Relaxed structures from a DFT study of SiMe3(OEt) adsorbed on TiN(111), with a full layer of O in the places of the next N

They can include metastable forms and reference structures, such as a clean host or a free molecule. Learned potentials proposed many of the starting structures, and made any amorphous part.

A slab (C5H14N36O25SiTi48), relaxed in r2SCAN+rVV10 with the first 48 atoms held:
129
Lattice="10.3475 0 0 -5.1737 8.9612 0 0 0 33" pbc="T T F"
O 1.725 0 5
O 6.898 0 5
O -0.862 1.494 5
O 4.311 1.494 5
O 1.725 2.987 5
O 6.898 2.987 5
O -0.862 4.481 5
O 4.311 4.481 5
O -3.449 5.974 5
O 1.725 5.974 5
O -0.862 7.468 5
O 4.311 7.468 5
Ti 3.449 0 5.95
Ti 8.623 0 5.95
Ti 0.862 1.494 5.95
Ti 6.036 1.494 5.95
Ti -1.725 2.987 5.95
Ti 3.449 2.987 5.95
Ti 0.862 4.481 5.95
Ti 6.036 4.481 5.95
Ti -1.725 5.974 5.95
Ti 3.449 5.974 5.95
Ti -4.311 7.468 5.95
Ti 0.862 7.468 5.95
N 0 0 7.17
N 5.174 0 7.17
N 2.587 1.494 7.17
N 7.761 1.494 7.17
N 0 2.987 7.17
N 5.174 2.987 7.17
N -2.587 4.481 7.17
N 2.587 4.481 7.17
N 0 5.974 7.17
N 5.174 5.974 7.17
N -2.587 7.468 7.17
N 2.587 7.468 7.17
Ti 1.725 0 8.389
Ti 6.898 0 8.389
Ti -0.862 1.494 8.389
Ti 4.311 1.494 8.389
Ti 1.725 2.987 8.389
Ti 6.898 2.987 8.389
Ti -0.862 4.481 8.389
Ti 4.311 4.481 8.389
Ti -3.449 5.974 8.389
Ti 1.725 5.974 8.389
Ti -0.862 7.468 8.389
Ti 4.311 7.468 8.389
N 3.455 0.003 9.615
N 8.62 0.005 9.614
N 0.85 1.494 9.595
N 6.036 1.494 9.606
N 3.455 2.987 9.614
N 8.618 2.984 9.616
N 0.864 4.483 9.617
N 6.035 4.475 9.616
N -1.717 5.987 9.595
N 3.456 5.963 9.594
N -4.31 7.47 9.617
N 0.861 7.474 9.615
Ti -0.008 0.02 10.832
Ti 2.547 1.495 10.789
Ti -0.007 2.969 10.824
Ti -2.565 4.519 10.786
Ti 2.609 4.485 10.834
Ti -0.011 5.996 10.829
Ti 5.161 5.959 10.824
Ti 2.608 7.433 10.788
Ti -2.563 7.469 10.828
Ti 5.2 0.047 10.882
Ti 7.711 1.497 10.873
Ti 5.201 2.946 10.876
N 4.271 1.495 12.028
N 6.92 3.026 12.025
N 1.747 8.925 12.024
N 1.716 0.008 12.058
N -0.854 1.496 12.054
N 1.714 2.983 12.059
N -0.864 4.495 12.054
N 4.308 4.489 12.055
N -3.438 5.98 12.054
N 1.735 5.971 12.059
N -0.865 7.464 12.059
N 4.313 7.457 12.059
Ti 3.461 0.035 13.208
Ti 8.594 0 13.199
Ti 3.461 2.962 13.201
Ti 8.594 3.002 13.2
Ti 6.061 4.466 13.199
Ti 0.886 7.496 13.205
Ti 0.876 4.487 13.321
Ti -4.313 7.483 13.321
Ti 0.873 1.508 13.37
Ti -1.72 5.981 13.381
Ti 3.456 5.993 13.365
O 0.007 0.004 14.234
O 2.583 1.493 14.247
O 0.006 2.987 14.234
O -2.586 4.486 14.245
O 2.585 4.49 14.236
O -0.008 5.961 14.234
O 5.171 5.98 14.236
O -2.596 7.453 14.235
O 2.587 7.47 14.255
O 7.799 1.496 14.355
O 5.152 3.033 14.383
O -0.02 8.925 14.377
Ti 6.033 1.502 14.734
H 3.449 3.466 16.362
H 1.978 8.74 16.423
H 6.221 4.672 16.505
H 8.84 1.631 16.594
O 6.132 1.549 16.731
H 3.195 1.832 16.968
C 7.094 0.537 17.21
C 3.597 2.815 17.224
C 8.444 1.143 17.485
C 6.284 4.318 17.537
H 9.135 0.345 17.762
Si 5.366 2.728 17.754
H 7.34 4.229 17.797
H 2.996 3.214 18.048
H 6.646 0.073 18.089
H 5.843 5.09 18.173
H 8.403 1.863 18.304
C 5.502 2.047 19.484
H 4.971 1.099 19.589
H 6.53 1.908 19.822
H 5.029 2.759 20.166

A slab (C5H14N36O25SiTi48), relaxed in r2SCAN+rVV10 with the first 48 atoms held:
129
Lattice="10.3475 0 0 -5.1737 8.9612 0 0 0 33" pbc="T T F"
O 1.725 0 5
O 6.898 0 5
O -0.862 1.494 5
O 4.311 1.494 5
O 1.725 2.987 5
O 6.898 2.987 5
O -0.862 4.481 5
O 4.311 4.481 5
O -3.449 5.974 5
O 1.725 5.974 5
O -0.862 7.468 5
O 4.311 7.468 5
Ti 3.449 0 5.95
Ti 8.623 0 5.95
Ti 0.862 1.494 5.95
Ti 6.036 1.494 5.95
Ti -1.725 2.987 5.95
Ti 3.449 2.987 5.95
Ti 0.862 4.481 5.95
Ti 6.036 4.481 5.95
Ti -1.725 5.974 5.95
Ti 3.449 5.974 5.95
Ti -4.311 7.468 5.95
Ti 0.862 7.468 5.95
N 0 0 7.17
N 5.174 0 7.17
N 2.587 1.494 7.17
N 7.761 1.494 7.17
N 0 2.987 7.17
N 5.174 2.987 7.17
N -2.587 4.481 7.17
N 2.587 4.481 7.17
N 0 5.974 7.17
N 5.174 5.974 7.17
N -2.587 7.468 7.17
N 2.587 7.468 7.17
Ti 1.725 0 8.389
Ti 6.898 0 8.389
Ti -0.862 1.494 8.389
Ti 4.311 1.494 8.389
Ti 1.725 2.987 8.389
Ti 6.898 2.987 8.389
Ti -0.862 4.481 8.389
Ti 4.311 4.481 8.389
Ti -3.449 5.974 8.389
Ti 1.725 5.974 8.389
Ti -0.862 7.468 8.389
Ti 4.311 7.468 8.389
N 8.625 0.002 9.617
N 0.869 1.482 9.594
N 6.043 1.506 9.595
N -1.726 2.994 9.615
N 3.45 2.989 9.617
N 0.86 4.486 9.614
N 6.042 4.483 9.615
N -1.725 5.975 9.606
N 3.437 5.974 9.595
N -4.306 7.468 9.614
N 0.858 7.464 9.616
N -1.725 8.955 9.616
Ti 0.023 0.004 10.834
Ti 5.195 0.038 10.785
Ti 2.574 1.478 10.824
Ti 7.75 1.515 10.828
Ti 0.021 2.952 10.787
Ti 5.198 2.988 10.828
Ti 2.579 4.501 10.832
Ti 5.134 5.976 10.789
Ti 2.58 7.45 10.823
Ti -2.56 4.527 10.883
Ti -0.05 5.977 10.873
Ti -2.56 7.426 10.876
N -0.839 4.444 12.023
N 6.858 5.976 12.028
N -0.84 7.506 12.025
N 1.722 0.008 12.055
N 6.897 0.014 12.054
N -0.851 1.489 12.058
N 4.323 1.5 12.054
N 1.726 2.976 12.059
N 6.895 2.983 12.059
N 4.303 4.488 12.059
N 1.734 5.976 12.054
N 4.302 7.463 12.059
Ti -1.7 3.014 13.204
Ti 0.834 4.479 13.198
Ti 6.049 4.515 13.208
Ti 6.049 7.442 13.202
Ti 0.834 7.482 13.2
Ti -1.699 8.946 13.199
Ti 8.637 0.006 13.322
Ti 3.448 3.002 13.322
Ti 0.87 1.512 13.364
Ti 6.041 1.5 13.38
Ti 3.461 5.988 13.37
O -0.001 0.009 14.236
O 5.176 0.005 14.244
O 2.585 1.499 14.236
O 7.753 1.48 14.234
O 5.165 2.972 14.235
O 2.594 4.484 14.234
O 5.171 5.974 14.249
O 2.593 7.467 14.233
O 0 2.989 14.254
O 7.741 4.443 14.376
O 0.039 5.976 14.353
O -2.606 7.511 14.383
Ti -1.726 5.979 14.735
H -0.637 4.217 16.396
H -4.22 8.014 16.386
H 3.784 0.143 16.512
H 1.093 6.031 16.58
O -1.615 6.005 16.732
H 5.808 6.396 17.007
C -0.673 4.966 17.192
C -4.093 7.364 17.253
C 0.694 5.535 17.466
C -1.347 8.758 17.548
H 1.369 4.715 17.719
Si -2.325 7.205 17.77
H -0.296 8.631 17.814
H -1.126 4.502 18.068
H 5.678 7.793 18.078
H 3.412 0.592 18.174
H 0.68 6.239 18.299
C -2.2 6.508 19.493
H -2.766 5.58 19.596
H -1.175 6.327 19.82
H -2.638 7.232 20.185

A slab (C5H14N36O25SiTi48), relaxed in r2SCAN+rVV10 with the first 48 atoms held:
129
Lattice="10.3475 0 0 -5.1737 8.9612 0 0 0 33" pbc="T T F"
O 1.725 0 5
O 6.898 0 5
O -0.862 1.494 5
O 4.311 1.494 5
O 1.725 2.987 5
O 6.898 2.987 5
O -0.862 4.481 5
O 4.311 4.481 5
O -3.449 5.974 5
O 1.725 5.974 5
O -0.862 7.468 5
O 4.311 7.468 5
Ti 3.449 0 5.95
Ti 8.623 0 5.95
Ti 0.862 1.494 5.95
Ti 6.036 1.494 5.95
Ti -1.725 2.987 5.95
Ti 3.449 2.987 5.95
Ti 0.862 4.481 5.95
Ti 6.036 4.481 5.95
Ti -1.725 5.974 5.95
Ti 3.449 5.974 5.95
Ti -4.311 7.468 5.95
Ti 0.862 7.468 5.95
N 0 0 7.17
N 5.174 0 7.17
N 2.587 1.494 7.17
N 7.761 1.494 7.17
N 0 2.987 7.17
N 5.174 2.987 7.17
N -2.587 4.481 7.17
N 2.587 4.481 7.17
N 0 5.974 7.17
N 5.174 5.974 7.17
N -2.587 7.468 7.17
N 2.587 7.468 7.17
Ti 1.725 0 8.389
Ti 6.898 0 8.389
Ti -0.862 1.494 8.389
Ti 4.311 1.494 8.389
Ti 1.725 2.987 8.389
Ti 6.898 2.987 8.389
Ti -0.862 4.481 8.389
Ti 4.311 4.481 8.389
Ti -3.449 5.974 8.389
Ti 1.725 5.974 8.389
Ti -0.862 7.468 8.389
Ti 4.311 7.468 8.389
N 8.629 0.001 9.614
N 0.862 1.488 9.616
N 6.037 1.496 9.617
N -1.718 2.977 9.595
N 3.457 3 9.594
N 0.863 4.483 9.617
N 6.035 4.487 9.616
N -1.727 5.979 9.615
N 3.455 5.977 9.615
N -4.311 7.468 9.606
N 0.849 7.468 9.594
N -1.729 8.957 9.616
Ti 2.61 1.532 10.784
Ti 7.783 1.497 10.833
Ti -0.011 2.971 10.825
Ti 5.162 3.009 10.83
Ti -2.566 4.446 10.788
Ti 2.612 4.481 10.828
Ti -0.007 5.996 10.834
Ti 2.546 7.469 10.786
Ti -0.008 8.943 10.825
Ti 5.201 6.021 10.883
Ti -2.636 7.471 10.876
Ti -5.146 8.919 10.874
N 1.748 0.041 12.022
N -3.424 5.936 12.025
N 4.268 7.471 12.021
N -0.865 1.502 12.055
N 4.311 1.507 12.055
N 1.737 2.994 12.055
N 6.909 2.984 12.06
N -0.861 4.47 12.06
N 4.311 4.477 12.059
N 1.716 5.982 12.057
N -0.854 7.469 12.056
N 1.714 8.957 12.059
Ti 3.422 0.014 13.198
Ti 0.887 1.474 13.199
Ti 6.061 4.509 13.208
Ti -1.754 5.975 13.205
Ti 3.461 6.011 13.197
Ti 3.465 8.935 13.199
Ti 6.047 1.503 13.322
Ti 0.862 4.497 13.324
Ti -1.717 3.004 13.375
Ti 3.452 2.996 13.375
Ti 0.872 7.485 13.367
O 5.18 0.001 14.236
O 7.758 1.501 14.234
O -0.002 2.994 14.232
O 5.164 2.975 14.237
O -2.585 4.478 14.248
O 2.581 4.471 14.237
O 0.012 5.978 14.235
O 2.588 1.497 14.25
O 2.587 7.469 14.252
O -0.02 0.033 14.363
O 5.16 5.953 14.38
O -2.553 7.467 14.371
Ti -4.311 7.474 14.776
H 2.061 0.379 16.258
H 3.182 6.261 16.308
H 8.527 0.277 16.57
H -1.598 7.386 16.707
O -4.28 7.687 16.779
H 4.397 5.211 17.045
C -3.247 8.694 17.13
C 3.746 6.069 17.223
C -1.97 8.006 17.523
C 8.88 0.166 17.599
H -1.213 8.766 17.731
Si 4.669 7.559 17.8
H 1.514 0.347 17.933
H 9.457 1.059 17.85
H 3.024 5.79 17.997
H 8 0.146 18.247
H -2.108 7.392 18.414
C 5.336 7.33 19.524
H 5.93 6.417 19.596
H -4.4 8.166 19.868
H 4.498 7.233 20.219

A slab (C5H14N36O25SiTi48), relaxed in r2SCAN+rVV10 with the first 48 atoms held:
129
Lattice="10.3475 0 0 -5.1737 8.9612 0 0 0 33" pbc="T T F"
O 1.725 0 5
O 6.898 0 5
O -0.862 1.494 5
O 4.311 1.494 5
O 1.725 2.987 5
O 6.898 2.987 5
O -0.862 4.481 5
O 4.311 4.481 5
O -3.449 5.974 5
O 1.725 5.974 5
O -0.862 7.468 5
O 4.311 7.468 5
Ti 3.449 0 5.95
Ti 8.623 0 5.95
Ti 0.862 1.494 5.95
Ti 6.036 1.494 5.95
Ti -1.725 2.987 5.95
Ti 3.449 2.987 5.95
Ti 0.862 4.481 5.95
Ti 6.036 4.481 5.95
Ti -1.725 5.974 5.95
Ti 3.449 5.974 5.95
Ti -4.311 7.468 5.95
Ti 0.862 7.468 5.95
N 0 0 7.17
N 5.174 0 7.17
N 2.587 1.494 7.17
N 7.761 1.494 7.17
N 0 2.987 7.17
N 5.174 2.987 7.17
N -2.587 4.481 7.17
N 2.587 4.481 7.17
N 0 5.974 7.17
N 5.174 5.974 7.17
N -2.587 7.468 7.17
N 2.587 7.468 7.17
Ti 1.725 0 8.389
Ti 6.898 0 8.389
Ti -0.862 1.494 8.389
Ti 4.311 1.494 8.389
Ti 1.725 2.987 8.389
Ti 6.898 2.987 8.389
Ti -0.862 4.481 8.389
Ti 4.311 4.481 8.389
Ti -3.449 5.974 8.389
Ti 1.725 5.974 8.389
Ti -0.862 7.468 8.389
Ti 4.311 7.468 8.389
N 8.629 0.001 9.614
N 0.862 1.488 9.615
N 6.037 1.497 9.617
N -1.718 2.977 9.594
N 3.457 3.002 9.595
N 0.865 4.484 9.617
N 6.035 4.488 9.616
N -1.727 5.979 9.614
N 3.456 5.977 9.616
N -4.311 7.468 9.606
N 0.85 7.468 9.594
N -1.729 8.958 9.615
Ti 2.61 1.534 10.783
Ti 7.783 1.498 10.831
Ti -0.012 2.973 10.823
Ti 5.162 3.012 10.832
Ti -2.566 4.446 10.787
Ti 2.613 4.484 10.834
Ti -0.008 5.997 10.832
Ti 2.546 7.469 10.787
Ti -0.007 8.944 10.824
Ti 5.201 6.022 10.886
Ti -2.637 7.471 10.875
Ti -5.145 8.92 10.872
N 1.75 0.043 12.018
N -3.426 5.937 12.024
N 4.265 7.469 12.021
N -0.864 1.504 12.052
N 4.311 1.509 12.055
N 1.739 2.995 12.055
N 6.909 2.986 12.06
N -0.86 4.471 12.059
N 4.312 4.48 12.066
N 1.719 5.983 12.062
N -0.853 7.47 12.054
N 1.714 8.959 12.058
Ti 3.42 0.014 13.195
Ti 0.892 1.477 13.193
Ti 6.06 4.516 13.214
Ti -1.754 5.975 13.196
Ti 3.47 6.013 13.215
Ti 3.464 8.937 13.192
Ti 6.051 1.501 13.323
Ti 0.864 4.496 13.323
Ti -1.716 3.004 13.37
Ti 3.455 2.994 13.383
Ti 0.876 7.481 13.364
O 5.18 0.002 14.235
O 2.588 1.497 14.247
O 7.762 1.502 14.234
O -0.003 2.991 14.234
O 5.168 2.973 14.238
O -2.583 4.478 14.245
O 2.58 4.468 14.237
O 0.008 5.979 14.236
O -0.011 0.02 14.343
O 2.587 7.474 14.25
O 5.17 5.962 14.407
O -2.547 7.472 14.373
Ti -4.295 7.488 14.812
H -1.357 6.072 16.306
H 3.962 0.094 16.427
H 3.523 8.171 16.375
H 0.239 0.877 16.563
H -2.869 5.294 16.765
O -4.153 7.925 16.789
C -2.079 5.964 17.116
C 0.131 0.051 17.265
C 3.889 8.514 17.345
C 3.61 0.051 17.461
H 8.415 0.374 17.657
H 3.145 1.011 17.698
Si -2.719 7.592 17.716
H -1.577 5.457 17.945
H 3.797 7.7 18.066
H -0.685 8.901 18.103
H 0.506 0.359 18.241
C -3.285 7.445 19.488
H 6.236 6.737 19.584
H -3.586 8.39 19.942
H -2.453 7.056 20.081

A slab (C5H14N36O25SiTi48), relaxed in r2SCAN+rVV10 with the first 48 atoms held:
129
Lattice="10.3475 0 0 -5.1737 8.9612 0 0 0 33" pbc="T T F"
O 1.725 0 5
O 6.898 0 5
O -0.862 1.494 5
O 4.311 1.494 5
O 1.725 2.987 5
O 6.898 2.987 5
O -0.862 4.481 5
O 4.311 4.481 5
O -3.449 5.974 5
O 1.725 5.974 5
O -0.862 7.468 5
O 4.311 7.468 5
Ti 3.449 0 5.95
Ti 8.623 0 5.95
Ti 0.862 1.494 5.95
Ti 6.036 1.494 5.95
Ti -1.725 2.987 5.95
Ti 3.449 2.987 5.95
Ti 0.862 4.481 5.95
Ti 6.036 4.481 5.95
Ti -1.725 5.974 5.95
Ti 3.449 5.974 5.95
Ti -4.311 7.468 5.95
Ti 0.862 7.468 5.95
N 0 0 7.17
N 5.174 0 7.17
N 2.587 1.494 7.17
N 7.761 1.494 7.17
N 0 2.987 7.17
N 5.174 2.987 7.17
N -2.587 4.481 7.17
N 2.587 4.481 7.17
N 0 5.974 7.17
N 5.174 5.974 7.17
N -2.587 7.468 7.17
N 2.587 7.468 7.17
Ti 1.725 0 8.389
Ti 6.898 0 8.389
Ti -0.862 1.494 8.389
Ti 4.311 1.494 8.389
Ti 1.725 2.987 8.389
Ti 6.898 2.987 8.389
Ti -0.862 4.481 8.389
Ti 4.311 4.481 8.389
Ti -3.449 5.974 8.389
Ti 1.725 5.974 8.389
Ti -0.862 7.468 8.389
Ti 4.311 7.468 8.389
N 3.45 0.001 9.612
N 8.624 0.002 9.612
N 0.863 1.496 9.607
N 6.035 1.495 9.604
N -1.723 2.989 9.612
N 3.45 2.989 9.612
N 0.864 4.481 9.612
N 6.038 4.483 9.609
N -1.723 5.974 9.605
N 3.451 5.977 9.604
N -4.31 7.47 9.612
N 0.862 7.469 9.609
Ti 0.007 0.012 10.823
Ti 5.181 0.008 10.822
Ti 2.579 1.497 10.82
Ti 7.751 1.497 10.812
Ti 0.006 2.982 10.823
Ti 5.181 2.984 10.82
Ti -2.582 4.489 10.824
Ti 2.594 4.493 10.813
Ti -0.006 5.977 10.824
Ti 5.168 5.976 10.821
Ti -2.58 7.461 10.814
Ti 2.591 7.463 10.818
N 1.721 0.011 12.065
N 6.897 0.005 12.055
N -0.85 1.497 12.062
N 4.317 1.495 12.054
N 1.719 2.979 12.065
N 6.897 2.986 12.058
N -0.862 4.486 12.057
N 4.312 4.488 12.055
N -3.444 5.977 12.059
N 1.73 5.976 12.057
N -0.863 7.467 12.059
N 4.312 7.466 12.054
Ti 3.464 0.001 13.278
Ti 8.616 0.008 13.268
Ti 6.045 1.508 13.325
Ti -1.728 3.001 13.272
Ti 3.462 3.01 13.27
Ti 0.871 4.498 13.279
Ti 6.045 4.492 13.292
Ti -1.717 5.984 13.325
Ti 3.455 5.986 13.325
Ti -4.3 7.468 13.284
Ti 0.868 7.478 13.294
Ti 0.874 1.502 13.422
O 5.179 0.005 14.228
O 2.595 1.501 14.218
O 7.76 1.493 14.226
O 0.001 2.985 14.233
O 5.175 2.985 14.231
O -2.584 4.484 14.232
O 2.592 4.483 14.227
O 0 5.975 14.232
O 5.169 5.977 14.232
O -2.586 7.468 14.228
O 2.59 7.466 14.23
O 5.167 8.96 14.213
H 9.362 1.575 16.205
H 4.125 1.733 16.344
H 4.417 8.058 16.582
O 0.94 1.127 16.734
H 2.181 3.995 16.744
H 3.685 0.099 16.851
C -0.447 1.169 17.065
C 3.742 1.141 17.175
C 4.211 8.747 17.402
H 3.131 8.773 17.568
C 1.998 3.608 17.75
Si 2.083 1.744 17.768
H -0.627 1.858 17.901
H 4.473 1.198 17.986
H 1.019 3.971 18.073
H 4.692 8.36 18.302
H 2.747 4.047 18.416
H 1.868 0.025 19.546
C 1.769 1.112 19.5
H 0.774 1.374 19.868
H 2.495 1.54 20.197

A slab (C5H14N36O25SiTi48), relaxed in rev-vdW-DF2 with the first 48 atoms held:
129
Lattice="10.362 0 0 -5.181 8.9737 0 0 0 33.0462" pbc="T T F"
O 1.727 0 5.007
O 6.908 0 5.007
O -0.863 1.496 5.007
O 4.317 1.496 5.007
O 1.727 2.991 5.007
O 6.908 2.991 5.007
O -0.863 4.487 5.007
O 4.317 4.487 5.007
O -3.454 5.982 5.007
O 1.727 5.982 5.007
O -0.863 7.479 5.007
O 4.317 7.479 5.007
Ti 3.454 0 5.958
Ti 8.635 0 5.958
Ti 0.863 1.496 5.958
Ti 6.045 1.496 5.958
Ti -1.727 2.991 5.958
Ti 3.454 2.991 5.958
Ti 0.863 4.487 5.958
Ti 6.045 4.487 5.958
Ti -1.727 5.982 5.958
Ti 3.454 5.982 5.958
Ti -4.317 7.479 5.958
Ti 0.863 7.479 5.958
N 0 0 7.18
N 5.181 0 7.18
N 2.591 1.496 7.18
N 7.772 1.496 7.18
N 0 2.991 7.18
N 5.181 2.991 7.18
N -2.591 4.487 7.18
N 2.591 4.487 7.18
N 0 5.982 7.18
N 5.181 5.982 7.18
N -2.591 7.479 7.18
N 2.591 7.479 7.18
Ti 1.727 0 8.401
Ti 6.908 0 8.401
Ti -0.863 1.496 8.401
Ti 4.317 1.496 8.401
Ti 1.727 2.991 8.401
Ti 6.908 2.991 8.401
Ti -0.863 4.487 8.401
Ti 4.317 4.487 8.401
Ti -3.454 5.982 8.401
Ti 1.727 5.982 8.401
Ti -0.863 7.479 8.401
Ti 4.317 7.479 8.401
N 3.46 0.003 9.628
N 8.632 0.005 9.627
N 0.851 1.496 9.608
N 6.044 1.497 9.62
N 3.46 2.992 9.627
N 8.631 2.988 9.628
N 0.865 4.489 9.63
N 6.043 4.481 9.628
N -1.719 5.996 9.608
N 3.461 5.972 9.608
N -4.316 7.48 9.63
N 0.863 7.485 9.628
Ti -0.007 0.019 10.846
Ti 2.552 1.497 10.804
Ti -0.006 2.976 10.839
Ti -2.57 4.523 10.801
Ti 2.611 4.491 10.848
Ti -0.01 6.002 10.844
Ti 5.17 5.969 10.84
Ti 2.611 7.445 10.804
Ti -2.569 7.479 10.844
Ti 5.206 0.043 10.894
Ti 7.726 1.499 10.885
Ti 5.206 2.953 10.887
N 4.28 1.497 12.044
N 6.928 3.027 12.04
N 1.748 8.94 12.04
N 1.719 0.007 12.073
N -0.855 1.498 12.069
N 1.718 2.988 12.073
N -0.864 4.501 12.069
N 4.314 4.495 12.07
N -3.443 5.989 12.069
N 1.737 5.979 12.074
N -0.866 7.475 12.075
N 4.319 7.468 12.073
Ti 3.464 0.037 13.226
Ti 3.464 2.965 13.216
Ti 8.606 3.009 13.217
Ti 6.072 4.473 13.215
Ti 0.89 7.506 13.223
Ti 3.425 8.97 13.216
Ti 0.876 4.493 13.341
Ti -4.319 7.492 13.341
Ti 0.871 1.508 13.382
Ti -1.722 5.991 13.393
Ti 3.461 5.998 13.379
O 0.005 0.004 14.262
O 2.588 1.496 14.272
O 0.004 2.99 14.261
O -2.59 4.491 14.27
O 2.59 4.494 14.264
O -0.007 5.971 14.262
O 5.179 5.987 14.264
O -2.599 7.465 14.262
O 2.591 7.482 14.28
O 7.807 1.498 14.38
O 5.16 3.034 14.408
O -0.018 8.941 14.405
Ti 6.043 1.505 14.791
H 3.438 3.451 16.415
H 6.218 4.708 16.522
H 2.032 8.771 16.516
H 8.882 1.696 16.62
O 6.162 1.565 16.799
H 3.202 1.818 17.072
C 7.154 0.579 17.29
C 3.6 2.819 17.299
C 8.505 1.212 17.531
C 6.286 4.37 17.567
H 9.219 0.421 17.807
Si 5.383 2.765 17.82
H 7.352 4.296 17.83
H 3.001 3.238 18.124
H 6.726 0.124 18.194
H 5.832 5.153 18.196
H 8.473 1.948 18.347
C 5.547 2.115 19.57
H 5.038 1.149 19.698
H 6.589 2.011 19.904
H 5.056 2.834 20.245

A slab (C5H14N36O25SiTi48), relaxed in vdW-DF2 with the first 48 atoms held:
129
Lattice="10.6041 0 0 -5.3021 9.1834 0 0 0 33.8184" pbc="T T F"
O 1.768 0 5.124
O 7.069 0 5.124
O -0.883 1.531 5.124
O 4.418 1.531 5.124
O 1.768 3.061 5.124
O 7.069 3.061 5.124
O -0.883 4.592 5.124
O 4.418 4.592 5.124
O -3.535 6.122 5.124
O 1.768 6.122 5.124
O -0.883 7.653 5.124
O 4.418 7.653 5.124
Ti 3.534 0 6.098
Ti 8.837 0 6.098
Ti 0.883 1.531 6.098
Ti 6.186 1.531 6.098
Ti -1.768 3.061 6.098
Ti 3.534 3.061 6.098
Ti 0.883 4.592 6.098
Ti 6.186 4.592 6.098
Ti -1.768 6.122 6.098
Ti 3.534 6.122 6.098
Ti -4.418 7.653 6.098
Ti 0.883 7.653 6.098
N 0 0 7.348
N 5.302 0 7.348
N 2.651 1.531 7.348
N 7.953 1.531 7.348
N 0 3.061 7.348
N 5.302 3.061 7.348
N -2.651 4.592 7.348
N 2.651 4.592 7.348
N 0 6.122 7.348
N 5.302 6.122 7.348
N -2.651 7.653 7.348
N 2.651 7.653 7.348
Ti 1.768 0 8.597
Ti 7.069 0 8.597
Ti -0.883 1.531 8.597
Ti 4.418 1.531 8.597
Ti 1.768 3.061 8.597
Ti 7.069 3.061 8.597
Ti -0.883 4.592 8.597
Ti 4.418 4.592 8.597
Ti -3.535 6.122 8.597
Ti 1.768 6.122 8.597
Ti -0.883 7.653 8.597
Ti 4.418 7.653 8.597
N 0.871 1.531 9.826
N 6.185 1.531 9.837
N -1.76 6.136 9.826
N 3.542 6.112 9.825
N 3.538 0.001 9.853
N 8.835 0.003 9.851
N 3.538 3.062 9.851
N 8.835 3.059 9.852
N 0.885 4.593 9.858
N 6.185 4.589 9.852
N -4.418 7.654 9.857
N 0.883 7.656 9.852
Ti -0.004 0.033 11.1
Ti 2.596 1.53 11.061
Ti 7.885 1.533 11.148
Ti -0.004 3.031 11.094
Ti 5.338 3.003 11.149
Ti -2.622 4.644 11.059
Ti 2.682 4.606 11.102
Ti -0.024 6.145 11.099
Ti 5.277 6.104 11.094
Ti -2.62 7.643 11.099
Ti 2.678 7.604 11.06
Ti 5.338 0.063 11.157
N 4.363 1.531 12.306
N 7.099 3.113 12.301
N -3.52 6.126 12.35
N 1.796 9.134 12.302
N 1.759 0.012 12.354
N -0.876 1.533 12.35
N 1.757 3.052 12.355
N -0.888 4.607 12.351
N 4.415 4.599 12.351
N 1.782 6.122 12.356
N 4.414 7.639 12.356
N -0.886 7.65 12.357
Ti 3.559 0.038 13.522
Ti 8.8 0.007 13.508
Ti 3.557 3.033 13.508
Ti 8.799 3.067 13.509
Ti 6.208 4.564 13.507
Ti 0.904 7.693 13.519
Ti 0.895 4.598 13.615
Ti -4.419 7.666 13.614
Ti 0.894 1.542 13.787
Ti -1.766 6.124 13.796
Ti 3.538 6.14 13.786
O 0.012 0.014 14.577
O 2.642 1.532 14.592
O 0.011 3.05 14.578
O -2.648 4.601 14.589
O 2.657 4.611 14.579
O -0.017 6.111 14.577
O 5.288 6.127 14.58
O -2.654 7.632 14.577
O 2.656 7.652 14.6
O 5.302 0 14.724
O 7.951 1.533 14.694
O 5.3 3.07 14.719
Ti 6.186 1.54 15.199
H 3.583 3.473 16.814
H 6.363 4.803 16.899
H 9.075 1.81 17
H 2.134 9.062 17.02
O 6.335 1.639 17.247
H 3.353 1.887 17.556
C 3.746 2.894 17.724
C 7.389 0.678 17.761
C 8.739 1.359 17.934
C 6.433 4.494 17.945
H 9.473 0.601 18.222
Si 5.546 2.872 18.247
H 7.493 4.439 18.208
H 3.151 3.354 18.52
H 5.975 5.282 18.551
H 6.997 0.265 18.689
H 8.71 2.122 18.715
C 5.723 2.284 20.032
H 5.249 1.312 20.192
H 6.762 2.219 20.362
H 5.218 3.004 20.683
